Relaxed structures: amorphous SiO2/HfO2 with an oxide layer of 50% Ba and 50% Na

Each slab has the added oxide between SiO2 below and HfO2 above. Learned potentials melted, quenched and relaxed it. DFT then relaxed only its middle, for up to 12 steps.

A slab (Ba4Hf24Na4O102Si24), relaxed in r2SCAN:
158
Lattice="10.5 0 0 0 10.5 0 0 0 29" pbc="T T F"
O 3.676 7.601 5.205
O 3.082 10.198 5.338
O 5.307 5.463 5.42
O 2.122 2.226 5.501
O 2.661 4.949 5.495
O 0.123 4.007 5.697
O 5.762 9.239 5.711
Si 3.829 6.07 5.802
O 0.396 0.261 5.929
O 7.292 7.121 5.945
Si 4.127 9.036 5.884
O 7.866 4.524 5.954
O 8.358 9.813 6.008
Si 1.979 0.696 6.077
O 8.884 2.026 6.054
Si 1.704 3.715 6.058
Si 6.698 5.622 6.301
Si 9.169 3.607 6.379
Si 7.172 8.71 6.377
Si 9.377 0.523 6.507
O 3.804 6.419 7.385
O 4.008 9.13 7.5
O 2.336 0.606 7.672
O 1.901 3.538 7.661
O 6.119 5.39 7.853
O 9.402 3.874 7.964
O 7.287 8.563 8.011
O 9.405 0.626 8.134
O 8.967 6.445 8.248
Si 3.455 10.267 8.496
Si 4.685 5.792 8.576
Si 9.754 5.168 8.869
O 0.86 5.498 8.921
Si 8.414 7.812 8.922
O 4.608 0.813 9.019
Si 2.055 4.351 9.055
O 3.641 4.67 9.161
O 9.663 8.772 9.264
Na 7.349 2.224 9.382
Si 9.392 10.387 9.582
O 2.745 9.497 9.718
O 4.854 6.807 9.82
O 6.73 4.399 10.203
O 0.28 0.331 10.33
O 7.689 7.431 10.299
O 8.099 0.235 10.368
O 9.365 4.895 10.432
O 1.657 3.68 10.482
Si 4.664 1.058 10.67
O 3.248 1.762 10.944
O 5.922 1.873 11.2
Si 7.899 4.572 11.196
Si 3.115 9.346 11.277
Si 4.517 6.795 11.406
O 4.516 10.138 11.486
Si 2.23 2.752 11.689
O 3.237 7.789 11.656
Si 0.624 0.379 11.885
Si 7.338 7.34 11.852
O 8.086 3.196 12.119
O 4.141 5.415 12.084
Ba 0.227 7.001 12.194
O 5.777 7.476 12.165
O 1.874 9.858 12.186
O 0.995 1.884 12.315
O 7.903 5.86 12.292
Si 6.817 2.199 12.562
O 8.124 8.522 12.624
O 9.977 10.29 12.841
O 7.444 0.737 13.019
O 2.929 3.388 12.966
Si 8.433 10.006 13.249
Si 3.224 4.95 13.387
O 1.781 5.68 13.37
O 6.064 2.754 13.817
O 9.677 6.668 14.614
O 3.895 5.153 14.807
Ba 9.225 4.047 14.88
O 8.442 9.785 14.852
Na 5.785 4.729 15.779
Hf 9.177 8.123 15.77
Ba 6.402 1.116 15.86
Ba 1.81 6.036 16.079
Na 1.591 1.31 16.399
O 7.438 3.308 16.405
O 0.613 3.458 16.382
O 0.428 8.315 16.583
O 7.777 7.613 16.967
O 9.25 2.1 18.136
O 5.995 10.182 18.062
O 2.036 10.276 18.105
O 2.422 2.324 18.228
O 5.531 2.257 18.159
O 9.246 4.717 18.221
Na 3.972 9.022 18.25
O 2.237 4.793 18.306
O 5.731 4.758 18.253
Hf 0.451 3.367 18.363
Hf 7.519 3.373 18.387
O 9.218 9.666 18.375
O 2.391 7.541 18.545
Hf 0.732 8.832 18.534
Hf 7.234 8.687 18.622
Hf 3.995 3.499 18.772
O 5.482 7.625 18.856
Hf 9.233 0.768 19.723
O 0.207 7.17 19.653
Hf 5.693 0.837 19.765
Hf 2.291 0.898 19.8
Hf 5.899 6.019 19.808
Hf 2.058 6.076 19.802
O 0.49 1.939 19.897
O 7.469 1.926 19.865
Hf 9.23 5.859 19.876
O 7.724 7.149 19.868
O 4.017 2.198 20.236
O 7.497 4.63 20.245
O 3.982 5.067 20.231
O 3.99 10.126 20.245
O 0.498 4.682 20.258
O 0.567 9.957 20.285
O 7.407 9.952 20.292
O 2.241 0.661 21.935
O 5.741 0.664 21.929
O 9.232 0.663 21.931
O 2.243 5.913 21.939
O 5.745 5.915 21.941
O 9.234 5.914 21.943
O 2.246 3.384 22.128
O 5.742 3.387 22.133
O 9.241 3.387 22.131
O 2.244 8.634 22.131
O 5.747 8.633 22.134
O 9.243 8.633 22.131
Hf 0.494 4.5 22.42
Hf 3.994 4.5 22.422
Hf 7.492 4.504 22.425
Hf 0.493 9.749 22.416
Hf 3.996 9.748 22.415
Hf 7.494 9.75 22.415
Hf 2.243 1.911 23.518
Hf 5.742 1.909 23.518
Hf 9.24 1.913 23.517
Hf 2.245 7.163 23.523
Hf 5.746 7.163 23.527
Hf 9.243 7.164 23.527
O 0.486 0.616 23.888
O 3.995 0.614 23.888
O 7.488 0.617 23.889
O 0.494 3.057 23.94
O 3.991 3.056 23.947
O 7.492 3.059 23.947
O 0.495 5.867 23.895
O 3.994 5.866 23.897
O 7.491 5.867 23.905
O 0.494 8.309 23.945
O 3.994 8.308 23.945
O 7.496 8.312 23.949

A slab (Ba4Hf24Na4O102Si24), relaxed in r2SCAN:
158
Lattice="10.5 0 0 0 10.5 0 0 0 29" pbc="T T F"
O 1.498 8.148 5.197
O 4.139 8.991 5.327
O 9.318 9.075 5.299
O 3.448 6.298 5.617
O 6.758 9.815 5.567
Si 2.994 7.885 5.8
Si 0.307 8.926 5.988
O 0.81 10.486 6.092
Si 8.231 9.89 6.225
Si 5.265 9.789 6.253
O 5.073 0.924 6.428
O 8.931 0.849 6.617
O 4.364 3.748 6.658
O 0.397 2.699 6.87
Si 3.603 5.219 6.878
Si 0.012 1.104 6.98
Si 4.455 2.186 7.265
O 2.082 4.79 7.309
O 2.825 8.132 7.408
O 10.45 8.149 7.407
O 2.952 1.601 7.463
O 5.263 8.869 7.631
O 8.076 9.159 7.658
Si 1.056 3.74 7.978
O 4.382 6.175 7.986
O 8.307 6.559 8.078
Si 9.045 8.014 8.236
Si 4.171 7.804 8.267
O 0.596 0.721 8.478
O 5.297 2.321 8.664
Si 2.056 1.378 8.796
O 6.665 4.502 8.779
O 10.365 4.466 8.785
O 1.802 2.944 9.176
Si 7.527 5.776 9.284
Si 6.054 3.295 9.736
O 9.457 8.064 9.769
O 3.813 8.189 9.78
O 6.535 6.809 10.114
O 2.57 0.702 10.162
Si 10.092 4.638 10.339
O 7.345 2.445 10.409
O 8.662 5.416 10.43
O 5.151 3.867 10.876
O 0.884 5.376 10.961
O 9.855 3.224 11.084
Si 9.449 8.351 11.323
Si 3.659 8.306 11.376
O 9.917 9.85 11.464
Si 8.427 2.653 11.597
Si 6.534 7.371 11.63
Si 2.525 0.694 11.818
O 2.769 7.021 11.874
O 7.939 8.145 11.916
O 5.231 8.342 11.882
O 2.971 9.599 12.045
Si 1.28 6.372 12.179
O 0.031 7.456 12.159
O 8.784 1.333 12.463
O 3.564 1.686 12.479
O 1.042 0.921 12.552
O 7.811 3.671 12.694
Si 10.03 0.293 12.773
O 6.344 6.247 12.785
Ba 4.066 4.24 12.944
Ba 5.791 0.638 13.537
O 1.308 5.638 13.583
Na 9.728 6.75 14.13
O 9.742 10.032 14.153
Si 7.698 3.755 14.307
Si 6.655 6.439 14.397
O 6.196 3.366 14.727
O 7.932 5.384 14.66
O 7.132 7.936 14.733
O 8.774 2.893 15.099
Ba 0.896 3.502 15.202
O 5.353 5.869 15.164
O 4.172 0.385 15.313
O 7.405 0.558 15.698
O 1.747 1.31 15.831
O 3.779 3.047 15.758
Hf 8.418 9.228 15.845
O 9.78 7.871 15.985
Ba 1.496 9.246 15.959
Si 3.322 1.503 16.091
Hf 5.389 4.222 16.538
Hf 8.367 1.833 16.935
Na 8.896 5.97 16.901
Na 5.278 7.365 16.884
Na 5.442 10.456 17.049
O 9.598 0.203 17.212
O 9.939 3.295 17.271
O 7.138 8.726 17.388
O 3.616 8.759 17.443
O 6.722 5.554 17.497
O 6.69 2.956 17.643
O 3.875 5.02 17.578
O 3.588 1.268 17.727
O 10.443 5.633 18.523
O 7.02 0.622 18.584
O 0.293 8.81 18.598
Hf 10.381 0.257 19.121
Hf 10.34 3.641 19.13
O 1.147 1.951 19.212
O 9.018 1.962 19.24
O 5.055 7.058 19.339
Hf 3.543 8.568 19.294
Hf 7.113 9.236 19.261
Hf 3.487 5.45 19.427
Hf 6.877 5.875 19.412
O 8.307 7.331 19.544
Hf 3.095 1.438 19.602
Hf 6.836 2.331 19.628
O 2.189 7.07 19.582
Hf 10.471 7.197 19.606
O 4.962 2.045 19.944
O 8.4 4.384 19.933
O 2.121 10.089 19.879
O 1.875 4.318 19.964
O 5.353 4.573 20.013
O 5.201 9.637 19.977
O 8.838 9.852 20.074
O 3.482 0.651 21.61
O 7.002 0.653 21.615
O 10.497 0.659 21.615
O 3.499 5.904 21.613
O 6.98 5.907 21.615
O 10.499 5.908 21.61
O 3.491 3.375 21.797
O 6.987 3.381 21.803
O 10.493 3.385 21.813
O 3.495 8.627 21.804
O 6.999 8.631 21.812
O 10.497 8.631 21.802
Hf 1.745 4.498 22.094
Hf 5.237 4.5 22.098
Hf 8.74 4.496 22.095
Hf 1.746 9.749 22.096
Hf 5.245 9.742 22.094
Hf 8.749 9.75 22.102
Hf 3.489 1.911 23.191
Hf 6.99 1.914 23.193
Hf 10.493 1.912 23.199
Hf 3.494 7.161 23.197
Hf 6.994 7.16 23.199
Hf 10.497 7.164 23.193
O 1.741 0.62 23.571
O 5.24 0.62 23.558
O 8.747 0.622 23.573
O 1.747 3.063 23.622
O 5.237 3.061 23.622
O 8.736 3.061 23.621
O 1.747 5.871 23.565
O 5.24 5.869 23.576
O 8.742 5.871 23.561
O 1.744 8.313 23.623
O 5.244 8.31 23.624
O 8.749 8.311 23.625

A slab (Ba4Hf24Na4O102Si24), relaxed in r2SCAN:
158
Lattice="10.5 0 0 0 10.5 0 0 0 29" pbc="T T F"
O 9.98 6.447 5.153
O 8.835 9.25 5.174
O 1.002 4.284 5.5
O 8.344 1.584 5.581
Si 9.176 7.733 5.792
O 3.7 4.014 5.917
O 8.813 4.104 5.895
O 5.351 8.254 5.948
O 4.013 0.08 5.955
O 2.123 1.965 6.02
Si 10.143 5.045 5.994
O 7.734 7.048 5.984
Si 8.335 0.041 6.103
O 6.27 3.27 6.165
Si 2.203 3.553 6.325
Si 7.845 2.907 6.416
O 1.362 9.98 6.379
O 6.756 10.362 6.442
O 5.545 5.747 6.535
Si 2.582 0.539 6.607
Si 5.262 9.753 6.571
Si 5.084 4.227 6.733
Si 6.294 7.138 6.665
O 10.095 8.07 7.089
O 9.394 0.018 7.358
Si 0.196 9.522 7.444
O 10.331 5.324 7.596
O 1.98 3.914 7.913
O 7.871 2.614 8.031
O 2.798 0.661 8.207
O 6.611 7.559 8.212
O 4.989 9.603 8.158
O 4.756 4.007 8.303
Si 0.583 4.335 8.643
O 10.26 2.956 8.816
O 0.914 9.46 8.893
Si 5.515 8.378 9.1
Si 8.74 2.934 9.323
O 4.237 7.48 9.488
Si 2.063 10.489 9.524
Si 4.906 4.36 9.881
O 8.439 4.459 9.873
O 0.84 4.917 10.103
O 6.027 5.55 10.103
O 8.454 1.685 10.27
Na 10.35 7.947 10.312
O 3.084 9.563 10.383
O 3.489 4.804 10.499
O 6.188 8.837 10.492
O 1.328 0.98 10.554
O 1.964 7.048 10.58
O 5.57 3.119 10.738
Si 3.298 7.969 10.741
Si 7.499 5.431 10.779
Si 2.074 5.436 11.046
O 8.066 6.985 11.026
Si 7.314 8.418 11.618
O 8.175 9.83 11.573
Si 8.38 0.951 11.702
O 0.563 9.35 11.947
Si 0.793 0.429 12.068
Si 6.31 3.197 12.223
O 7.3 4.568 12.161
O 3.832 7.782 12.225
O 9.805 1.179 12.422
O 7.15 1.771 12.443
O 1.845 5.322 12.591
Na 4.878 9.694 12.592
O 6.748 8.148 13.064
O 1.739 0.972 13.21
O 5.298 3.504 13.387
Ba 1.38 7.653 13.605
Ba 5.29 6.147 13.981
Ba 3.59 1.961 14.503
Na 0.032 2.05 14.586
O 4.553 9.971 14.752
O 9.991 8.466 15.373
Na 6.785 9.639 15.452
O 1.764 3.389 15.667
O 8.455 2.549 15.919
O 7.004 4.9 15.931
O 1.792 9.939 15.859
O 5.759 2.392 16.202
O 2.378 7.401 16.174
Hf 3.657 9.159 16.213
Si 7.078 3.345 16.273
O 5.189 7.652 16.301
Si 0.302 9.49 16.296
O 9.985 0.368 16.595
Ba 8.886 6.597 16.788
Hf 1.886 3.745 17.459
O 4.187 0.146 17.61
Hf 8.974 1.6 17.732
O 7.185 0.495 17.846
O 0.417 8.655 17.786
O 7.259 3.158 18
O 0.664 5.453 17.998
Hf 1.923 7.094 18.043
Hf 5.454 1.63 18.139
O 0.105 2.894 18.109
O 3.694 2.898 18.109
O 7.181 8.191 18.084
O 3.224 5.505 18.191
Hf 5.437 7.257 18.234
O 3.638 8.275 18.298
O 5.661 5.484 19.214
O 9.214 0.297 19.335
O 8.784 5.468 19.268
Hf 7.378 9.604 19.515
Hf 3.907 4.243 19.604
Hf 10.405 4.276 19.619
Hf 3.783 9.821 19.624
O 1.969 0.141 19.663
Hf 7.26 4.305 19.667
Hf 0.281 9.543 19.673
O 5.512 0.359 19.811
O 1.927 3.724 19.948
O 5.503 2.998 20.034
O 1.727 7.959 20.034
O 8.885 3.001 20.113
O 5.471 8.303 20.054
O 8.978 8.41 20.152
O 0.188 4.192 21.718
O 3.686 4.191 21.722
O 7.191 4.195 21.724
O 0.193 9.441 21.731
O 3.702 9.445 21.729
O 7.197 9.446 21.734
O 0.193 1.667 21.913
O 3.693 1.669 21.919
O 7.193 1.672 21.925
O 0.193 6.921 21.917
O 3.693 6.921 21.917
O 7.192 6.922 21.924
Hf 1.942 2.786 22.203
Hf 5.442 2.787 22.21
Hf 8.944 2.787 22.207
Hf 1.944 8.037 22.212
Hf 5.444 8.038 22.216
Hf 8.944 8.04 22.217
Hf 0.195 0.205 23.309
Hf 3.694 0.203 23.311
Hf 7.194 0.204 23.315
Hf 0.19 5.45 23.301
Hf 3.689 5.451 23.303
Hf 7.191 5.452 23.308
O 1.941 1.354 23.734
O 5.441 1.354 23.739
O 8.948 1.355 23.736
O 1.939 4.161 23.672
O 5.44 4.161 23.677
O 8.942 4.163 23.675
O 1.942 6.601 23.732
O 5.438 6.601 23.739
O 8.944 6.602 23.737
O 1.946 9.412 23.68
O 5.445 9.414 23.685
O 8.945 9.413 23.689

A slab (Ba4Hf24Na4O102Si24), relaxed in r2SCAN:
158
Lattice="10.5 0 0 0 10.5 0 0 0 29" pbc="T T F"
O 6.786 10.088 5.253
O 4.285 0.281 5.447
O 1.712 0.873 5.382
O 9.535 0.22 5.459
O 4.627 8.132 5.513
O 7.779 2.079 5.813
O 3.583 2.873 5.805
O 4.343 5.45 5.76
O 2.183 6.984 5.828
Si 5.308 9.598 5.864
Si 8.001 0.454 5.991
Si 3.167 1.306 6.014
O 9.868 6.897 6.138
Si 0.483 0.132 6.193
Si 3.774 6.914 6.224
O 8.024 4.979 6.404
O 0.832 9.074 6.467
Si 4.42 4.039 6.588
Si 0.841 7.464 6.616
Si 7.532 3.424 6.737
O 5.934 3.531 6.795
Si 8.569 6.41 7.027
O 7.524 7.674 7.269
O 5.565 9.463 7.461
O 7.997 10.326 7.52
O 0.487 0.898 7.64
O 3.092 1.121 7.619
O 3.866 6.94 7.869
O 0.331 3.981 8.017
Si 7.041 9.083 8.023
O 8.294 2.97 8.088
O 3.903 4.361 8.102
O 1.005 6.893 8.14
O 9.058 6.115 8.537
Si 1.804 0.98 8.585
Si 9.499 3.946 8.75
Si 3.947 5.738 8.975
Si 10.301 7.147 9.278
O 9.684 8.585 9.268
Na 4.975 2.449 9.44
O 2.088 10.094 9.4
O 5.431 5.814 9.626
O 6.854 9.065 9.607
O 1.65 2.119 9.723
O 2.875 5.677 10.141
Ba 8.914 0.451 10.316
O 9.203 3.799 10.317
O 4.335 9.137 10.536
O 6.778 2.641 10.615
O 0.203 6.539 10.763
Si 2.931 9.891 10.781
Si 5.905 9.015 10.96
Si 5.891 5.927 11.18
O 3.321 0.917 11.283
Si 2.148 2.074 11.291
Si 7.835 3.64 11.269
O 7.282 5.2 11.408
O 2.88 3.471 11.617
Si 3.131 5.065 11.619
O 6.078 7.489 11.564
O 1.971 9.127 11.813
O 6.536 10.031 11.978
O 4.674 5.289 12.066
O 0.918 1.641 12.213
O 9.733 9.591 12.154
Si 0.552 6.238 12.349
O 2.148 5.855 12.589
O 8.283 3.092 12.69
Na 6.18 1.664 12.804
Si 0.633 9.194 12.774
O 10.265 5.053 13.016
O 0.405 7.616 13.269
Ba 7.925 8.156 13.474
Si 0.936 1.363 13.907
O 0.971 10.183 14.021
Hf 9.179 3.907 14.376
O 2.261 1.985 14.478
O 10.072 1.955 14.478
O 8.058 5.633 14.536
O 5.14 2.229 14.697
Ba 3.096 4.239 15.315
O 7.712 2.979 15.389
O 5.05 7.157 15.45
Si 6.139 2.874 15.754
Na 3.552 0.78 15.87
Hf 6.752 6.031 16.011
O 7.827 7.992 16
O 0.014 4.3 16.052
O 5.598 4.38 16.096
Na 8.899 1.308 16.309
Ba 10.434 7.086 16.467
O 6.113 2.007 17.126
Hf 4.16 7.847 17.142
O 2.552 6.441 17.26
O 2.865 9.428 17.344
O 8.158 5.75 17.519
O 2.234 3.04 17.603
O 5.591 9.408 17.652
O 5.912 6.808 17.752
Hf 0.401 3.724 17.913
Hf 7.439 8.422 17.888
O 8.079 10.374 17.898
O 9.685 2.253 18.416
Hf 5.988 0.681 18.481
O 9.222 7.918 18.645
O 0.292 10.102 18.604
O 0.129 5.616 18.665
O 4.162 1.096 19.03
O 4.012 7.441 19.191
Hf 2.144 9.861 19.157
O 4.123 4.683 19.277
Hf 2.349 6.191 19.253
Hf 9.251 0.572 19.359
Hf 3.156 2.805 19.427
Hf 8.77 6.14 19.386
Hf 5.533 6.095 19.596
O 1.795 1.244 19.938
O 1.702 4.277 19.891
O 7.11 4.87 19.891
O 6.996 7.667 19.861
O 1.637 7.999 19.886
O 7.243 1.023 19.952
O 3.186 2.783 21.545
O 8.437 2.779 21.541
O 3.187 6.282 21.543
O 8.436 6.278 21.541
O 3.186 9.78 21.544
O 8.435 9.778 21.542
O 0.658 2.779 21.74
O 5.909 2.779 21.738
O 0.658 6.281 21.738
O 5.907 6.279 21.737
O 0.658 9.781 21.739
O 5.907 9.779 21.737
Hf 1.77 1.03 22.028
Hf 7.02 1.029 22.023
Hf 1.771 4.532 22.027
Hf 7.021 4.529 22.024
Hf 1.772 8.031 22.026
Hf 7.02 8.03 22.024
Hf 4.435 2.779 23.129
Hf 9.683 2.779 23.127
Hf 4.434 6.278 23.127
Hf 9.683 6.278 23.127
Hf 4.434 9.778 23.128
Hf 9.684 9.778 23.128
O 3.137 1.032 23.502
O 5.579 1.029 23.55
O 8.386 1.032 23.499
O 0.327 4.529 23.549
O 3.137 4.536 23.503
O 5.579 4.528 23.549
O 8.387 4.531 23.5
O 3.137 8.032 23.503
O 5.58 8.028 23.547
O 8.386 8.03 23.499
O 0.329 1.028 23.551
O 0.329 8.029 23.551

A slab (Ba4Hf24Na4O102Si24), relaxed in r2SCAN:
158
Lattice="10.5 0 0 0 10.5 0 0 0 29" pbc="T T F"
O 10.209 9.089 5.374
O 5.078 9.391 5.439
O 7.659 10.104 5.364
O 9.969 1.146 5.461
O 5.818 1.536 5.479
O 4.571 6.675 5.555
O 2.568 8.235 5.574
O 1.618 2.688 5.724
Si 6.171 0 5.94
O 4.926 4.071 5.925
Si 9.177 10.267 5.894
O 2.42 5.132 5.965
Si 4.148 8.184 6.028
O 7.561 3.459 6.113
Si 1.2 8.951 6.088
O 1.77 10.483 6.1
Si 0.911 1.338 6.23
Si 6.017 2.934 6.318
Si 4.015 5.354 6.343
Si 1.333 4.062 6.559
O 10.188 4.301 6.565
Si 8.727 3.839 7.203
O 0.701 8.116 7.392
O 9.097 10.41 7.534
O 6.209 0.022 7.57
O 4.386 8.223 7.651
O 0.667 1.459 7.83
O 5.759 2.565 7.889
O 4.184 5.686 7.952
O 1.819 3.884 8.08
O 8.077 5.046 8.064
O 8.884 2.545 8.176
Si 9.695 1.157 8.42
Si 5.887 1.155 8.68
Si 4.749 7.035 8.711
O 6.361 6.863 8.921
Si 0.97 7.788 8.927
Na 8.171 8.538 9.006
O 4.457 0.267 9.072
O 1.65 6.284 9.219
O 2.155 8.99 9.279
Si 7.194 5.495 9.391
Si 2.022 4.705 9.48
O 10.172 7.995 9.746
O 6.959 1.215 9.825
Si 3.604 9.538 9.788
O 9.493 0.729 9.952
O 6.108 4.457 9.963
O 4.311 7.951 10.044
O 3.495 4.765 10.187
O 1.138 3.884 10.576
O 8.185 5.994 10.572
O 4.612 2.422 10.726
Si 8.068 0.503 10.779
Si 4.817 4.047 10.935
O 7.729 9.495 11.069
O 3.52 10.265 11.251
Na 3.145 6.615 11.637
Na 9.471 8.25 11.719
Si 3.917 1.319 11.78
Si 1.294 3.084 11.998
Si 8.723 5.536 12.049
O 2.501 2.046 12.095
O 8.552 3.938 12.097
O 8.056 1.359 12.15
O 10.496 2.162 12.237
O 10.301 6.009 12.182
O 4.884 4.641 12.4
Na 5.827 9.577 12.517
Si 9.009 2.529 12.768
O 4.867 1.072 12.997
O 1.394 4.148 13.215
O 7.958 6.313 13.235
Si 0.813 5.678 13.482
O 2.072 6.634 13.597
O 8.859 2.479 14.33
Ba 6.174 2.343 14.647
O 5.381 8.795 14.569
O 10.307 5.58 14.756
Ba 4.633 6.373 14.794
Hf 8.405 5.986 15.245
O 7.198 0.095 15.632
Ba 9.887 0.538 15.558
O 7.151 4.564 15.589
O 7.475 7.797 15.715
Si 6.444 9.145 15.682
Ba 1.992 4.116 16.782
O 3.489 6.345 17.114
O 0.668 1.896 17.307
O 3.421 1.988 17.273
O 8.664 5.941 17.29
O 5.965 9.133 17.287
O 8.546 2.303 17.35
O 6.066 2.401 17.442
O 0.781 9.417 17.439
O 0.792 6.226 17.469
O 3.308 9.403 17.485
O 6.145 5.923 17.616
O 8.508 9.411 17.607
Hf 7.299 4.106 17.742
Hf 7.399 0.684 17.864
Hf 2.121 7.7 17.871
Hf 2.188 0.566 17.951
Hf 7.441 7.582 17.955
Hf 4.615 2.417 18.924
O 3.612 4.161 18.867
Hf 4.626 5.862 18.947
Hf 10.014 2.404 18.958
Hf 10.089 5.826 18.993
Hf 4.672 9.352 19.041
O 8.807 4.149 19.067
Hf 9.975 9.385 19.054
O 8.843 0.69 19.286
O 3.548 7.613 19.338
O 8.891 7.557 19.305
O 6.088 0.522 19.367
O 3.572 0.613 19.424
O 0.773 4.085 19.385
O 6.088 4.088 19.428
O 0.854 0.606 19.514
O 0.884 7.717 19.512
O 6.11 7.75 19.475
O 4.936 2.379 21.128
O 10.185 2.376 21.124
O 4.939 5.877 21.127
O 10.191 5.879 21.126
O 4.939 9.38 21.128
O 10.188 9.381 21.127
O 2.214 2.378 21.326
O 7.465 2.377 21.323
O 2.218 5.877 21.324
O 7.467 5.878 21.321
O 2.217 9.378 21.324
O 7.466 9.378 21.331
Hf 1.103 0.627 21.609
Hf 6.354 0.628 21.613
Hf 1.104 4.128 21.611
Hf 6.353 4.128 21.61
Hf 1.105 7.627 21.61
Hf 6.355 7.627 21.612
Hf 3.689 2.377 22.715
Hf 8.94 2.376 22.711
Hf 3.691 5.876 22.714
Hf 8.94 5.876 22.712
Hf 3.691 9.378 22.713
Hf 8.943 9.376 22.715
O 2.546 0.628 23.137
O 4.987 0.629 23.086
O 7.797 0.629 23.139
O 10.239 0.628 23.084
O 2.544 4.128 23.139
O 4.986 4.126 23.084
O 7.795 4.128 23.134
O 10.236 4.127 23.081
O 2.547 7.628 23.136
O 4.988 7.626 23.084
O 7.796 7.625 23.138
O 10.238 7.629 23.082

A slab (Ba4Hf24Na4O102Si24), relaxed in r2SCAN:
158
Lattice="10.5 0 0 0 10.5 0 0 0 29" pbc="T T F"
O 7.376 3.233 5.119
O 6.539 0.26 5.527
Si 7.037 1.801 5.904
O 9.09 5.178 6.02
O 6.461 5.6 6.074
Si 7.638 4.477 6.16
O 8.537 1.467 6.432
O 4.227 7.091 6.533
O 10.352 9.984 6.489
O 5.668 2.308 6.644
O 6.605 8.215 6.592
O 0.634 2.072 6.713
O 10.481 7.232 6.748
Si 6.073 9.755 6.744
Si 5.798 6.813 6.902
O 4.453 9.65 6.881
Si 9.944 0.983 7.019
O 2.06 8.692 7.014
O 3.15 3.108 7.109
O 0.946 4.693 7.121
Si 10.15 5.696 7.145
Si 0.469 8.68 7.265
Si 3.575 8.362 7.351
Si 1.544 3.213 7.45
O 7.687 3.846 7.658
Si 4.573 2.698 7.77
O 6.627 10.364 8.16
O 5.784 6.479 8.51
O 9.738 0.863 8.619
O 9.519 5.755 8.638
O 4.537 1.378 8.726
O 5.279 3.87 8.685
O 0.088 8.867 8.847
O 3.736 7.984 8.94
O 1.504 2.949 9.038
Si 6.876 3.673 9.043
Si 5.978 0.838 9.291
O 6.992 2.123 9.516
Si 0.051 10.312 9.604
O 1.558 0.446 9.754
Si 6.654 6.433 9.873
O 8.068 7.229 9.959
O 7.124 4.852 10.118
Si 9.437 6.285 10.208
Si 1.498 2.02 10.318
O 0.564 6.496 10.405
Si 3.938 7.533 10.521
Na 3.459 0.079 10.767
O 5.634 0.226 10.751
O 3.032 6.23 10.887
O 5.514 7.03 10.871
O 2.99 2.365 10.957
O 10.063 9.912 11.07
O 0.256 2.135 11.246
Si 1.584 5.962 11.563
O 3.618 8.62 11.627
O 7.89 0.585 11.717
O 9.144 5.747 11.741
O 1.756 4.402 12.081
Si 6.342 0.628 12.205
Si 8.931 9.974 12.209
Si 2.957 3.304 12.298
O 8.378 8.498 12.455
O 6.163 2.201 12.572
O 4.362 4.034 12.678
Ba 9.342 3.061 12.954
O 1.106 6.667 12.955
Na 2.079 8.7 13.27
O 2.581 2.176 13.362
O 5.961 10.196 13.418
Si 5.678 3.451 13.506
Hf 9.255 7.002 13.479
O 9.402 0.151 13.619
Ba 5.377 7.666 13.64
O 6.91 4.489 13.667
O 1.369 0.001 14.327
O 10.328 8.389 14.57
Si 1.923 1.524 14.671
O 9.876 5.383 14.689
O 7.693 6.888 14.689
Si 10.361 10 14.811
O 5.268 2.992 14.993
Hf 1.439 5.913 14.997
O 2.807 7.358 15.016
O 0.632 2.398 15.084
O 2.706 4.484 15.263
Hf 7.88 4.92 15.53
O 3.125 1.29 15.7
O 8.38 2.975 15.678
Ba 6.715 0.669 15.906
O 9.866 0.162 16.175
Hf 4.342 4.207 16.419
O 6.064 5.314 16.371
O 5.026 8.091 16.373
Hf 10.022 2.228 16.828
O 1.195 6.53 16.928
Hf 3.174 7.615 17.029
O 8.282 6.096 17.299
Hf 6.677 7.401 17.254
O 7.74 9.08 17.432
O 2.132 9.557 17.417
Hf 3.077 0.938 17.628
O 10.185 4.125 17.581
O 3.669 5.748 17.552
O 4.936 0.045 17.816
O 4.099 2.835 17.843
O 1.282 1.842 17.884
Hf 10.074 6.268 18.105
O 8.597 1.397 18.169
O 10.257 8.223 18.795
Ba 1.957 4.076 18.901
Hf 8.587 10.085 18.983
O 6.033 7.638 19.051
O 3.208 8.092 19.164
Hf 1.408 9.282 19.316
Na 5.578 2.08 19.396
Hf 4.945 9.303 19.374
Na 9.16 3.203 19.598
O 6.765 0.025 19.835
O 10.412 0.126 19.823
O 3.197 0.212 19.772
O 10.359 5.528 19.851
O 1.558 4.194 21.459
O 5.052 4.195 21.458
O 8.555 4.199 21.453
O 1.552 9.445 21.456
O 5.061 9.447 21.454
O 8.551 9.447 21.456
O 5.057 1.47 21.65
O 8.555 1.475 21.641
O 5.055 6.722 21.648
O 8.554 6.723 21.649
O 1.554 1.47 21.656
O 1.557 6.72 21.652
Hf 3.304 0.358 21.939
Hf 6.807 0.355 21.939
Hf 10.302 0.358 21.94
Hf 3.305 5.605 21.944
Hf 6.804 5.607 21.939
Hf 10.304 5.609 21.939
Hf 1.554 2.943 23.044
Hf 5.056 2.94 23.041
Hf 8.555 2.942 23.035
Hf 1.555 8.192 23.039
Hf 5.056 8.191 23.039
Hf 8.554 8.192 23.04
O 3.304 4.233 23.418
O 6.803 4.232 23.409
O 10.303 4.235 23.411
O 3.305 9.485 23.408
O 6.804 9.484 23.415
O 10.3 9.485 23.412
O 3.306 1.792 23.467
O 6.809 1.791 23.464
O 10.3 1.794 23.466
O 3.306 7.044 23.467
O 6.803 7.041 23.466
O 10.304 7.043 23.465
